Relaxed structures: Al0.75Ga0.25N/In0.0625Al0.6875Ga0.25N on GaN(0001)

Each layer is strained to the substrate's lattice, and an alloy is one quasirandom cell.

A superlattice of the two layers (Al34Ga12In2N48), relaxed in r2SCAN:
96
Lattice="6.364 0 0 -3.182 5.5114 0 0 0 30.0858" pbc="T T T"
N 1.607 0.902 0.658
N 4.759 0.901 0.666
N 0.002 3.684 0.719
N 3.182 3.671 0.687
Al 0.003 1.819 1.2
Al 3.181 1.827 1.236
Al -1.594 4.595 1.244
Al 1.596 4.593 1.25
N 0.003 1.786 3.102
N 3.18 1.832 3.137
N -1.629 4.613 3.125
N 1.63 4.61 3.135
Al 1.59 0.916 3.705
Al 4.775 0.92 3.697
Ga -0.003 3.664 3.694
Al 3.186 3.668 3.702
N 1.59 0.915 5.612
N 4.775 0.957 5.594
N -0.035 3.652 5.642
N 3.219 3.654 5.593
Al 0.001 1.832 6.183
Al 3.181 1.837 6.169
Al -1.595 4.592 6.189
Ga 1.596 4.592 6.19
N 0 1.876 8.074
N 3.181 1.877 8.063
N -1.593 4.554 8.092
N 1.591 4.555 8.149
Ga 1.591 0.921 8.684
Ga 4.771 0.928 8.692
Al -0.007 3.672 8.689
Al 3.187 3.671 8.683
N 1.591 0.923 10.645
N -0.004 3.672 10.594
N 3.184 3.67 10.577
N 4.771 0.926 10.651
Al -0.001 1.844 11.188
Al 3.181 1.851 11.178
Al -1.598 4.585 11.158
Al 1.597 4.585 11.152
N -1.635 4.604 13.045
N 1.633 4.603 13.041
N 0 1.804 13.088
N 3.18 1.853 13.071
Al 1.608 0.908 13.619
Al 4.755 0.908 13.617
Ga 0 3.699 13.647
Al 3.181 3.678 13.66
N 1.685 0.823 15.496
N 4.677 0.824 15.494
N 3.181 3.715 15.587
N -0.001 3.817 15.592
In -0.001 1.824 16.205
Ga 3.181 1.822 16.178
Al -1.587 4.605 16.177
Al 1.586 4.606 16.176
N -1.592 4.647 18.094
N 1.592 4.647 18.091
N 3.182 1.795 18.169
N 0 1.799 18.337
Ga 3.181 3.685 18.72
Al 1.603 0.912 18.786
Al 4.76 0.911 18.784
Ga 0.001 3.707 18.763
N 1.602 0.911 20.686
N 4.762 0.908 20.68
N 0.002 3.69 20.721
N 3.18 3.68 20.685
Al -0.003 1.836 21.229
Al 3.184 1.843 21.24
Al -1.596 4.591 21.251
Al 1.596 4.594 21.258
N -0.035 1.861 23.145
N 3.217 1.873 23.127
N -1.601 4.548 23.132
N 1.601 4.588 23.147
Ga 1.606 0.913 23.704
Al 4.758 0.91 23.697
Al 0.001 3.697 23.708
Al 3.181 3.679 23.739
N 1.685 0.829 25.635
N 4.681 0.828 25.572
N 0 3.818 25.601
N 3.183 3.715 25.662
Al -1.579 4.593 26.25
Al 1.58 4.602 26.238
In -0.009 1.843 26.286
Ga 3.191 1.829 26.266
N 3.187 1.793 28.247
N -1.587 4.631 28.167
N 1.59 4.637 28.16
N 0 1.794 28.417
Al 1.608 0.902 28.847
Ga 0.003 3.7 28.85
Ga 3.182 3.679 28.802
Al 4.76 0.902 28.856

A superlattice of the two layers (Al35Ga12InN48), relaxed in r2SCAN:
96
Lattice="6.364 0 0 -3.182 5.5114 0 0 0 30.0858" pbc="T T T"
N 0.003 1.786 0.606
N 3.181 1.831 0.639
N -1.628 4.612 0.627
N 1.63 4.609 0.636
Al 1.591 0.915 1.214
Al 4.776 0.918 1.205
Ga -0.002 3.664 1.204
Al 3.186 3.668 1.207
N 1.591 0.914 3.128
N 4.776 0.955 3.109
N 3.22 3.652 3.105
N -0.033 3.651 3.158
Al 0.002 1.831 3.702
Al 3.183 1.837 3.689
Al -1.595 4.59 3.707
Ga 1.599 4.589 3.713
N 0.001 1.873 5.601
N 3.183 1.877 5.589
N -1.593 4.551 5.617
N 1.593 4.552 5.677
Ga 1.594 0.917 6.212
Ga 4.771 0.925 6.225
Al -0.006 3.671 6.218
Al 3.188 3.669 6.219
N -0.003 3.671 8.131
N 3.185 3.668 8.127
N 1.594 0.919 8.176
N 4.77 0.922 8.186
Al 0.002 1.838 8.715
Al 3.18 1.842 8.724
Al -1.594 4.588 8.706
Al 1.594 4.586 8.703
N 0.003 1.797 10.607
N 3.179 1.839 10.625
N -1.627 4.612 10.604
N 1.626 4.608 10.608
Al 1.591 0.919 11.193
Al 4.773 0.922 11.182
Ga -0.003 3.671 11.197
Al 3.184 3.671 11.195
N 1.59 0.921 13.103
N 4.774 0.963 13.083
N 3.218 3.653 13.096
N -0.035 3.653 13.153
Al 0.001 1.826 13.691
Al 3.182 1.833 13.679
Al -1.596 4.602 13.684
Ga 1.596 4.602 13.688
N -0.001 1.793 15.6
N 3.182 1.795 15.593
N -1.594 4.639 15.581
N 1.592 4.638 15.638
Al 1.59 0.923 16.197
Al 4.773 0.929 16.206
Ga -0.006 3.671 16.199
Ga 3.187 3.671 16.199
N 1.589 0.924 18.113
N 4.773 0.926 18.114
N -0.002 3.676 18.163
N 3.182 3.677 18.153
Al -0.003 1.839 18.701
Al 3.183 1.843 18.686
Al -1.595 4.596 18.692
Al 1.594 4.599 18.692
N -0.036 1.863 20.611
N 3.216 1.87 20.58
N -1.599 4.554 20.581
N 1.597 4.594 20.593
Ga 1.606 0.914 21.168
Al 4.755 0.911 21.159
Al 0 3.702 21.168
Al 3.18 3.683 21.187
N 4.679 0.829 23.038
N 1.682 0.831 23.103
N 3.181 3.717 23.121
N -0.002 3.821 23.067
Ga 3.189 1.832 23.734
Al -1.581 4.595 23.72
Al 1.579 4.603 23.707
In -0.012 1.846 23.759
N -1.587 4.632 25.645
N 1.59 4.638 25.637
N 3.187 1.795 25.723
N 0 1.796 25.894
Al 1.608 0.904 26.33
Al 4.76 0.904 26.338
Ga 0.003 3.7 26.332
Ga 3.182 3.68 26.286
N 1.608 0.903 28.232
N 4.759 0.901 28.239
N 0.002 3.683 28.296
N 3.182 3.671 28.264
Al 0.003 1.819 28.782
Al 3.182 1.827 28.817
Al -1.594 4.595 28.824
Al 1.596 4.593 28.83
